Relaxed structures: amorphous Er0.5Ta0.5O1.71N0.19 on 4H-SiC

The learned potential PET-MAD made the insulator by melting and quenching. DFT then relaxed each cell, the stacks only partly.

A periodic stack with two interfaces, and hydrogen caps where the channel is cut (C120Er16H24N8O64Si120Ta16), relaxed in r2SCAN:
368
Lattice="9.2284 5.328 0 -9.2284 5.328 0 0 0 45.2932" pbc="T T T"
Si -1.556 2.711 0.011
Si 1.519 2.702 0.028
Si -3.131 5.311 0.047
Si 1.557 8.004 0.021
Si -6.143 5.306 0.051
Si 0.002 5.307 0.061
C -1.516 9.739 0.53
C -0.008 1.786 0.613
C 3.081 1.784 0.576
C 1.55 4.45 0.644
C 4.603 4.445 0.559
C -3.067 7.091 0.622
C 0.024 7.087 0.627
C 3.087 7.078 0.584
C 6.152 7.079 0.586
C -7.681 4.449 0.657
C -4.631 4.404 0.663
C -1.561 4.465 0.655
Si -0.003 1.776 2.509
Si 3.078 1.778 2.503
Si -7.691 4.443 2.528
Si -4.619 4.429 2.535
Si -1.544 4.446 2.53
Si 1.545 4.445 2.523
Si 4.61 4.445 2.485
Si -3.07 7.103 2.508
Si 0.001 7.102 2.512
Si 3.08 7.093 2.495
Si 6.15 7.094 2.497
Si -1.533 9.76 2.473
C -1.538 0.888 3.142
C 1.538 0.888 3.142
C -6.152 3.552 3.142
C -3.076 3.552 3.142
C 0 3.552 3.142
C 3.076 3.552 3.142
C 6.152 3.552 3.142
C -4.614 6.216 3.142
C -1.538 6.216 3.142
C 1.538 6.216 3.142
C 4.614 6.216 3.142
C 0 8.88 3.142
Si -1.538 0.888 5.036
Si 1.538 0.888 5.036
Si -6.152 3.552 5.036
Si -3.076 3.552 5.036
Si 0 3.552 5.036
Si 3.076 3.552 5.036
Si 6.152 3.552 5.036
Si -4.614 6.216 5.036
Si -1.538 6.216 5.036
Si 1.538 6.216 5.036
Si 4.614 6.216 5.036
Si 0 8.88 5.036
C -3.076 1.776 5.666
C 0 1.776 5.666
C 3.076 1.776 5.666
C -7.69 4.44 5.666
C -4.614 4.44 5.666
C -1.538 4.44 5.666
C 1.538 4.44 5.666
C 4.614 4.44 5.666
C 7.69 4.44 5.666
C -3.076 7.104 5.666
C 0 7.104 5.666
C 3.076 7.104 5.666
Si -3.076 1.776 7.554
Si 0 1.776 7.554
Si 3.076 1.776 7.554
Si -7.69 4.44 7.554
Si -4.614 4.44 7.554
Si -1.538 4.44 7.554
Si 1.538 4.44 7.554
Si 4.614 4.44 7.554
Si 7.69 4.44 7.554
Si -3.076 7.104 7.554
Si 0 7.104 7.554
Si 3.076 7.104 7.554
C 0 0 8.178
C -4.614 2.664 8.178
C -1.538 2.664 8.178
C 1.538 2.664 8.178
C 4.614 2.664 8.178
C -6.152 5.328 8.178
C -3.076 5.328 8.178
C 0 5.328 8.178
C 3.076 5.328 8.178
C 6.152 5.328 8.178
C -1.538 7.992 8.178
C 1.538 7.992 8.178
Si 0 0 10.071
Si -4.614 2.664 10.071
Si -1.538 2.664 10.071
Si 1.538 2.664 10.071
Si 4.614 2.664 10.071
Si -6.152 5.328 10.071
Si -3.076 5.328 10.071
Si 0 5.328 10.071
Si 3.076 5.328 10.071
Si 6.152 5.328 10.071
Si -1.538 7.992 10.071
Si 1.538 7.992 10.071
C -3.076 1.776 10.702
C 0 1.776 10.702
C 3.076 1.776 10.702
C -7.69 4.44 10.702
C -4.614 4.44 10.702
C -1.538 4.44 10.702
C 1.538 4.44 10.702
C 4.614 4.44 10.702
C 7.69 4.44 10.702
C -3.076 7.104 10.702
C 0 7.104 10.702
C 3.076 7.104 10.702
H -3.076 1.776 11.772
H 0 1.776 11.772
H 3.076 1.776 11.772
H -7.69 4.44 11.772
H -4.614 4.44 11.772
H -1.538 4.44 11.772
H 1.538 4.44 11.772
H 4.614 4.44 11.772
H 7.69 4.44 11.772
H -3.076 7.104 11.772
H 0 7.104 11.772
H 3.076 7.104 11.772
H -3.076 1.776 15.632
H 0 1.776 15.632
H 3.076 1.776 15.632
H -7.69 4.44 15.632
H -4.614 4.44 15.632
H -1.538 4.44 15.632
H 1.538 4.44 15.632
H 4.614 4.44 15.632
H 7.69 4.44 15.632
H -3.076 7.104 15.632
H 0 7.104 15.632
H 3.076 7.104 15.632
C -3.076 1.776 16.702
C 0 1.776 16.702
C 3.076 1.776 16.702
C -7.69 4.44 16.702
C -4.614 4.44 16.702
C -1.538 4.44 16.702
C 1.538 4.44 16.702
C 4.614 4.44 16.702
C 7.69 4.44 16.702
C -3.076 7.104 16.702
C 0 7.104 16.702
C 3.076 7.104 16.702
Si 0 0 17.333
Si -4.614 2.664 17.333
Si -1.538 2.664 17.333
Si 1.538 2.664 17.333
Si 4.614 2.664 17.333
Si -6.152 5.328 17.333
Si -3.076 5.328 17.333
Si 0 5.328 17.333
Si 3.076 5.328 17.333
Si 6.152 5.328 17.333
Si -1.538 7.992 17.333
Si 1.538 7.992 17.333
C 0 0 19.227
C -4.614 2.664 19.227
C -1.538 2.664 19.227
C 1.538 2.664 19.227
C 4.614 2.664 19.227
C -6.152 5.328 19.227
C -3.076 5.328 19.227
C 0 5.328 19.227
C 3.076 5.328 19.227
C 6.152 5.328 19.227
C -1.538 7.992 19.227
C 1.538 7.992 19.227
Si -3.076 1.776 19.85
Si 0 1.776 19.85
Si 3.076 1.776 19.85
Si -7.69 4.44 19.85
Si -4.614 4.44 19.85
Si -1.538 4.44 19.85
Si 1.538 4.44 19.85
Si 4.614 4.44 19.85
Si 7.69 4.44 19.85
Si -3.076 7.104 19.85
Si 0 7.104 19.85
Si 3.076 7.104 19.85
C -3.076 1.776 21.738
C 0 1.776 21.738
C 3.076 1.776 21.738
C -7.69 4.44 21.738
C -4.614 4.44 21.738
C -1.538 4.44 21.738
C 1.538 4.44 21.738
C 4.614 4.44 21.738
C 7.69 4.44 21.738
C -3.076 7.104 21.738
C 0 7.104 21.738
C 3.076 7.104 21.738
Si -1.538 0.888 22.369
Si 1.538 0.888 22.369
Si -6.152 3.552 22.369
Si -3.076 3.552 22.369
Si 0 3.552 22.369
Si 3.076 3.552 22.369
Si 6.152 3.552 22.369
Si -4.614 6.216 22.369
Si -1.538 6.216 22.369
Si 1.538 6.216 22.369
Si 4.614 6.216 22.369
Si 0 8.88 22.369
C -1.538 0.888 24.262
C 1.538 0.888 24.262
C -6.152 3.552 24.262
C -3.076 3.552 24.262
C 0 3.552 24.262
C 3.076 3.552 24.262
C 6.152 3.552 24.262
C -4.614 6.216 24.262
C -1.538 6.216 24.262
C 1.538 6.216 24.262
C 4.614 6.216 24.262
C 0 8.88 24.262
Si -0.004 1.774 24.92
Si 3.076 1.784 24.915
Si -7.691 4.448 24.9
Si -4.617 4.445 24.905
Si -1.538 4.44 24.891
Si 1.538 4.435 24.91
Si 4.615 4.435 24.916
Si -3.083 7.11 24.885
Si 0.009 7.103 24.88
Si 3.078 7.1 24.876
Si 6.149 7.104 24.874
Si -1.54 9.762 24.904
C -3.09 1.787 26.738
C 3.079 7.103 26.744
C -0.027 1.772 26.849
C 3.073 1.803 26.808
C -1.541 4.45 26.792
C 1.532 4.432 26.815
C 4.617 4.438 26.818
C -7.692 4.463 26.796
C -4.622 4.457 26.835
C -3.087 7.118 26.753
C 0.031 7.106 26.762
C -1.543 9.744 26.812
Si 4.599 7.979 27.348
Si -1.586 2.674 27.413
Si 0.003 5.342 27.384
Si 3.085 5.338 27.432
Si 6.146 5.347 27.413
Si -6.17 5.375 27.442
Si -3.066 5.369 27.378
Si -1.526 7.937 27.367
Si 1.572 8.008 27.373
Si -0.02 10.633 27.446
Si 1.527 2.655 27.479
Si 4.622 2.671 27.499
O 3.04 5.396 29.039
O -3.004 5.52 29.031
O -1.456 7.739 29
O 4.59 7.881 29.036
O 1.741 8.065 29
O 1.482 2.627 29.131
O -1.837 2.712 29.063
O -0.058 5.375 29.054
O -6.188 5.486 29.094
N 6.232 5.513 29.116
O -4.547 7.89 29.134
O -0.048 10.54 29.108
Ta 6.124 7.079 30.167
Er 1.605 4.574 30.334
Ta -1.534 6.025 30.404
Er -4.668 6.236 30.44
Er -1.633 9.461 30.377
Ta 2.916 7.976 30.523
Er 1.25 0.756 30.57
O -6.694 4.298 31.311
O -2.979 5.189 31.386
O 2.086 6.608 31.358
O -1.7 7.522 31.437
O 4.705 7.806 31.429
O -0.29 4.978 31.524
O 6.25 5.509 31.626
N -1.741 2.522 31.803
O 1.25 2.799 31.817
O 8.868 5.243 31.885
Ta 7.502 6.292 32.846
O -5.084 6.554 32.773
Ta -0.197 3.522 32.853
Er -3.478 3.762 32.944
O -1.637 4.489 33.844
O -0.426 1.897 34.102
O 0.817 4.465 34.249
N 6.093 6.966 34.173
O 3.557 5.147 34.391
Ta -4.98 6.559 34.612
O -4.206 4.729 34.756
N 2.76 2.389 35.308
O -3.567 7.535 35.26
Ta 4.974 6.074 35.393
Ta 2.288 4.303 35.477
Er -0.87 5.392 35.651
N 6.374 5.033 36.191
Er -1.252 1.728 36.31
O -5.813 5.461 36.32
O 1.173 5.701 36.426
O -8.684 5.434 36.541
O -1.254 7.457 36.536
N 4.45 7.55 36.545
O -2.23 3.871 36.611
Ta -4.185 3.984 36.654
Ta 1.948 1.349 36.834
O 0.684 2.858 36.828
O 3.469 4.804 36.99
Ta -2.853 8.569 36.977
Er 0.212 8.785 37.517
O -4.177 7.905 38.088
Ta 2.433 5.93 38.21
O 1.975 7.81 38.223
O -4.589 4.459 38.4
O -0.968 1.47 38.538
N -1.758 9.316 38.458
O 2.336 1.553 38.691
O 1.196 4.85 38.991
Er 0.538 2.853 39.525
Er -6.346 4.114 39.525
O 3.644 6.043 39.597
O 0.633 9.665 39.587
Ta 8.043 5.282 39.725
Er -4.993 7.618 40.04
O 6.557 6.282 40.721
O 0.144 1.158 41.008
O -5.721 5.665 41.118
O 2.252 3.152 41.154
O 4.901 4.036 41.209
O -3.063 7.031 41.234
O 3.372 8.35 41.316
O -0.263 3.917 41.384
O -3.308 4.129 41.378
Er 4.518 6.169 41.498
O -1.429 9.497 41.475
O 1.008 6.244 41.557
Er 0.361 8.258 42.136
Er -1.76 5.348 42.245
Er 1.855 1.209 42.341
Ta 1.321 4.548 42.294
Ta -4.815 4.251 42.387
Ta -2.978 8.533 42.375
Er -1.462 1.152 42.507
O 6.18 5.231 43.536
O 2.896 5.256 43.493
N -1.472 7.723 43.467
O 0.202 0.117 43.602
O -4.612 2.693 43.604
O -4.387 8.027 43.638
O -1.616 2.844 43.695
O 1.481 2.854 43.667
O -3.344 5.209 43.701
O 0.006 5.158 43.711
O -6.077 5.281 43.68
O 1.589 8.135 43.719
Si 3.051 5.317 45.179
Si 6.156 5.297 45.225
Si -1.499 7.912 45.198
Si -9.181 5.333 45.266
Si -4.578 7.988 45.272
Si 4.614 7.968 45.275

A periodic stack with two interfaces, and hydrogen caps where the channel is cut (C120Er16H24N8O64Si120Ta16), relaxed in r2SCAN:
368
Lattice="9.2284 5.328 0 -9.2284 5.328 0 0 0 44.7118" pbc="T T T"
Si 1.532 2.635 0.02
Si 3.052 5.347 0.002
Si -1.517 8 -0.002
Si -0.002 10.644 0.012
Si 4.587 7.99 0.055
C -0.03 1.773 0.601
C -4.625 4.437 0.615
C -1.543 4.431 0.557
C 1.529 4.425 0.601
C 4.614 4.447 0.577
C -7.684 4.462 0.592
C -6.147 7.105 0.602
C -3.073 7.096 0.559
C 0.002 7.103 0.619
C 3.066 7.109 0.648
C 6.158 7.093 0.552
C -1.534 9.768 0.628
Si -3.069 1.773 2.491
Si -0.012 1.777 2.509
Si -7.686 4.445 2.496
Si -4.619 4.442 2.501
Si -1.54 4.435 2.482
Si 1.537 4.436 2.501
Si 4.615 4.44 2.491
Si -6.149 7.103 2.497
Si -3.075 7.099 2.484
Si -0.001 7.103 2.503
Si 3.073 7.106 2.523
Si -1.538 9.767 2.514
C -1.538 0.888 3.142
C 1.538 0.888 3.142
C -6.152 3.552 3.142
C -3.076 3.552 3.142
C 0 3.552 3.142
C 3.076 3.552 3.142
C 6.152 3.552 3.142
C -4.614 6.216 3.142
C -1.538 6.216 3.142
C 1.538 6.216 3.142
C 4.614 6.216 3.142
C 0 8.88 3.142
Si -1.538 0.888 5.036
Si 1.538 0.888 5.036
Si -6.152 3.552 5.036
Si -3.076 3.552 5.036
Si 0 3.552 5.036
Si 3.076 3.552 5.036
Si 6.152 3.552 5.036
Si -4.614 6.216 5.036
Si -1.538 6.216 5.036
Si 1.538 6.216 5.036
Si 4.614 6.216 5.036
Si 0 8.88 5.036
C -3.076 1.776 5.666
C 0 1.776 5.666
C 3.076 1.776 5.666
C -7.69 4.44 5.666
C -4.614 4.44 5.666
C -1.538 4.44 5.666
C 1.538 4.44 5.666
C 4.614 4.44 5.666
C 7.69 4.44 5.666
C -3.076 7.104 5.666
C 0 7.104 5.666
C 3.076 7.104 5.666
Si -3.076 1.776 7.554
Si 0 1.776 7.554
Si 3.076 1.776 7.554
Si -7.69 4.44 7.554
Si -4.614 4.44 7.554
Si -1.538 4.44 7.554
Si 1.538 4.44 7.554
Si 4.614 4.44 7.554
Si 7.69 4.44 7.554
Si -3.076 7.104 7.554
Si 0 7.104 7.554
Si 3.076 7.104 7.554
C 0 0 8.178
C -4.614 2.664 8.178
C -1.538 2.664 8.178
C 1.538 2.664 8.178
C 4.614 2.664 8.178
C -6.152 5.328 8.178
C -3.076 5.328 8.178
C 0 5.328 8.178
C 3.076 5.328 8.178
C 6.152 5.328 8.178
C -1.538 7.992 8.178
C 1.538 7.992 8.178
Si 0 0 10.071
Si -4.614 2.664 10.071
Si -1.538 2.664 10.071
Si 1.538 2.664 10.071
Si 4.614 2.664 10.071
Si -6.152 5.328 10.071
Si -3.076 5.328 10.071
Si 0 5.328 10.071
Si 3.076 5.328 10.071
Si 6.152 5.328 10.071
Si -1.538 7.992 10.071
Si 1.538 7.992 10.071
C -3.076 1.776 10.702
C 0 1.776 10.702
C 3.076 1.776 10.702
C -7.69 4.44 10.702
C -4.614 4.44 10.702
C -1.538 4.44 10.702
C 1.538 4.44 10.702
C 4.614 4.44 10.702
C 7.69 4.44 10.702
C -3.076 7.104 10.702
C 0 7.104 10.702
C 3.076 7.104 10.702
H -3.076 1.776 11.772
H 0 1.776 11.772
H 3.076 1.776 11.772
H -7.69 4.44 11.772
H -4.614 4.44 11.772
H -1.538 4.44 11.772
H 1.538 4.44 11.772
H 4.614 4.44 11.772
H 7.69 4.44 11.772
H -3.076 7.104 11.772
H 0 7.104 11.772
H 3.076 7.104 11.772
H -3.076 1.776 15.632
H 0 1.776 15.632
H 3.076 1.776 15.632
H -7.69 4.44 15.632
H -4.614 4.44 15.632
H -1.538 4.44 15.632
H 1.538 4.44 15.632
H 4.614 4.44 15.632
H 7.69 4.44 15.632
H -3.076 7.104 15.632
H 0 7.104 15.632
H 3.076 7.104 15.632
C -3.076 1.776 16.702
C 0 1.776 16.702
C 3.076 1.776 16.702
C -7.69 4.44 16.702
C -4.614 4.44 16.702
C -1.538 4.44 16.702
C 1.538 4.44 16.702
C 4.614 4.44 16.702
C 7.69 4.44 16.702
C -3.076 7.104 16.702
C 0 7.104 16.702
C 3.076 7.104 16.702
Si 0 0 17.333
Si -4.614 2.664 17.333
Si -1.538 2.664 17.333
Si 1.538 2.664 17.333
Si 4.614 2.664 17.333
Si -6.152 5.328 17.333
Si -3.076 5.328 17.333
Si 0 5.328 17.333
Si 3.076 5.328 17.333
Si 6.152 5.328 17.333
Si -1.538 7.992 17.333
Si 1.538 7.992 17.333
C 0 0 19.227
C -4.614 2.664 19.227
C -1.538 2.664 19.227
C 1.538 2.664 19.227
C 4.614 2.664 19.227
C -6.152 5.328 19.227
C -3.076 5.328 19.227
C 0 5.328 19.227
C 3.076 5.328 19.227
C 6.152 5.328 19.227
C -1.538 7.992 19.227
C 1.538 7.992 19.227
Si -3.076 1.776 19.85
Si 0 1.776 19.85
Si 3.076 1.776 19.85
Si -7.69 4.44 19.85
Si -4.614 4.44 19.85
Si -1.538 4.44 19.85
Si 1.538 4.44 19.85
Si 4.614 4.44 19.85
Si 7.69 4.44 19.85
Si -3.076 7.104 19.85
Si 0 7.104 19.85
Si 3.076 7.104 19.85
C -3.076 1.776 21.738
C 0 1.776 21.738
C 3.076 1.776 21.738
C -7.69 4.44 21.738
C -4.614 4.44 21.738
C -1.538 4.44 21.738
C 1.538 4.44 21.738
C 4.614 4.44 21.738
C 7.69 4.44 21.738
C -3.076 7.104 21.738
C 0 7.104 21.738
C 3.076 7.104 21.738
Si -1.538 0.888 22.369
Si 1.538 0.888 22.369
Si -6.152 3.552 22.369
Si -3.076 3.552 22.369
Si 0 3.552 22.369
Si 3.076 3.552 22.369
Si 6.152 3.552 22.369
Si -4.614 6.216 22.369
Si -1.538 6.216 22.369
Si 1.538 6.216 22.369
Si 4.614 6.216 22.369
Si 0 8.88 22.369
C -1.538 0.888 24.262
C 1.538 0.888 24.262
C -6.152 3.552 24.262
C -3.076 3.552 24.262
C 0 3.552 24.262
C 3.076 3.552 24.262
C 6.152 3.552 24.262
C -4.614 6.216 24.262
C -1.538 6.216 24.262
C 1.538 6.216 24.262
C 4.614 6.216 24.262
C 0 8.88 24.262
Si 0.001 1.76 24.915
Si 3.073 1.774 24.878
Si -4.617 4.442 24.899
Si -1.537 4.442 24.885
Si 1.543 4.44 24.904
Si 4.625 4.44 24.911
Si 7.692 4.44 24.915
Si -3.072 7.105 24.881
Si -0.003 7.108 24.912
Si 3.081 7.104 24.915
Si 6.153 7.099 24.888
Si 1.534 9.766 24.931
C 3.067 1.774 26.748
C 0.005 1.738 26.835
C -3.06 1.775 26.761
C -1.531 4.445 26.768
C 1.557 4.442 26.811
C 4.65 4.435 26.835
C -4.62 4.454 26.81
C -3.07 7.104 26.766
C -0.008 7.111 26.822
C 3.101 7.104 26.837
C -1.538 9.762 26.827
C 1.537 9.753 26.87
Si -4.562 2.676 27.431
Si -1.522 2.672 27.36
Si 1.536 2.656 27.4
Si -3.066 5.332 27.371
Si 0.004 5.319 27.435
Si 3.114 5.32 27.424
Si -6.157 5.353 27.422
Si -4.627 7.96 27.379
Si -1.558 7.996 27.428
Si 6.194 5.361 27.481
Si 1.546 7.956 27.482
Si -0.023 10.602 27.562
O 1.607 2.573 29.033
O -4.335 2.747 29.049
O -1.559 2.738 28.991
O 0.01 5.328 29.037
O -3.06 5.47 29.036
O -4.67 7.753 29.014
O 3.305 5.304 29.082
O -6.214 5.487 29.096
O 6.345 5.53 29.136
O 1.537 7.864 29.128
O -1.736 8.003 29.139
O -0.111 10.361 29.212
Ta -3.074 6.92 30.221
Ta 2.798 1.838 30.333
Ta -2.842 2.344 30.315
Er 0.385 6.571 30.598
Er 1.956 9.519 30.551
Ta 7.639 4.595 30.736
Ta 3.982 5.158 30.835
O 5.685 3.854 30.874
N -1.615 1.042 31.336
O 3.006 3.521 31.275
O 4.858 6.788 31.274
O -4.641 6.697 31.415
O 0.095 8.801 31.387
O -2.702 3.746 31.493
O 2.304 6.038 31.637
N -7.37 6.253 31.644
N -1.804 6.4 31.55
O -6.003 3.846 32.267
O -1.895 9.317 32.677
N -0.122 4.101 32.775
Ta -1.765 4.928 32.969
O 4.209 5.011 32.988
Er 5.358 3.141 33.056
Er -0.799 1.909 33.198
Er 2.1 4.231 33.243
Er 3.73 7.316 33.181
Er -5.684 5.752 33.256
Er -0.058 8.914 33.733
O -3.585 6.244 33.931
O 3.143 2.455 34.029
O -2.409 3.184 33.989
O 1.868 7.749 34.37
O 8.743 5.556 34.63
O -1.191 6 34.603
O 4.45 7.887 35.163
O -3.677 8.488 35.246
O 2.13 4.738 35.334
O -1.207 8.481 35.53
Ta -2.69 6.855 35.714
Ta -2.671 3.125 36.032
Er 3.503 3.258 36.096
O -0.88 3.44 36.131
N -6.513 4.787 36.116
Ta 2.751 8.164 36.134
O -3.319 4.933 36.197
Er 0.304 5.358 36.325
Ta 7.807 4.904 36.41
O 6.565 6.407 36.376
O 1.124 7.42 36.968
O -1.499 6.514 37.244
O -4.229 7.095 37.309
O 2.151 2.257 37.593
Ta -7.297 5.684 37.601
N 0.109 10.296 37.554
O 3.647 7.508 37.68
N 6.785 3.981 37.887
O -3.074 3.051 37.963
O 3.992 4.267 38.171
O 1.027 4.719 38.284
Er 5.28 6.409 38.344
Er -0.402 8.096 38.317
Er -4.029 4.965 38.415
Ta -3.794 8.246 38.867
O -6.181 5.161 38.969
Ta 2.175 3.753 39.312
O -3.259 6.614 39.675
O 3.888 2.817 40.243
O 0.903 2.733 40.408
O 2.598 5.158 40.48
O 6.348 3.852 40.618
O -3.879 4.186 40.596
O 5.43 6.716 40.612
O -0.213 8.245 40.562
O -0.744 0.453 40.753
Ta -1.274 9.42 41.614
Ta -3.385 2.826 41.742
Er -4.57 6.193 41.703
Er 4.47 4.528 41.761
Er 1.312 6.428 41.847
Ta 0.024 1.816 41.892
N -1.564 2.614 42.714
O 4.614 2.693 43.005
O -3.181 5.185 43.007
O 6.242 5.182 42.987
O -6.045 5.431 43.001
O 0.046 5.365 43.038
O 9.134 5.374 43.034
O 1.364 2.447 43.088
O 2.997 5.435 43.075
O 1.58 8.014 43.093
O 4.608 7.95 43.084
O -1.44 8.176 43.062
Si -1.548 2.673 44.613
Si -6.142 5.338 44.614
Si -3.091 5.302 44.634
Si 6.174 5.296 44.639
Si 4.61 2.666 44.663
Si -0.003 5.332 44.658
Si 1.541 8.013 44.702
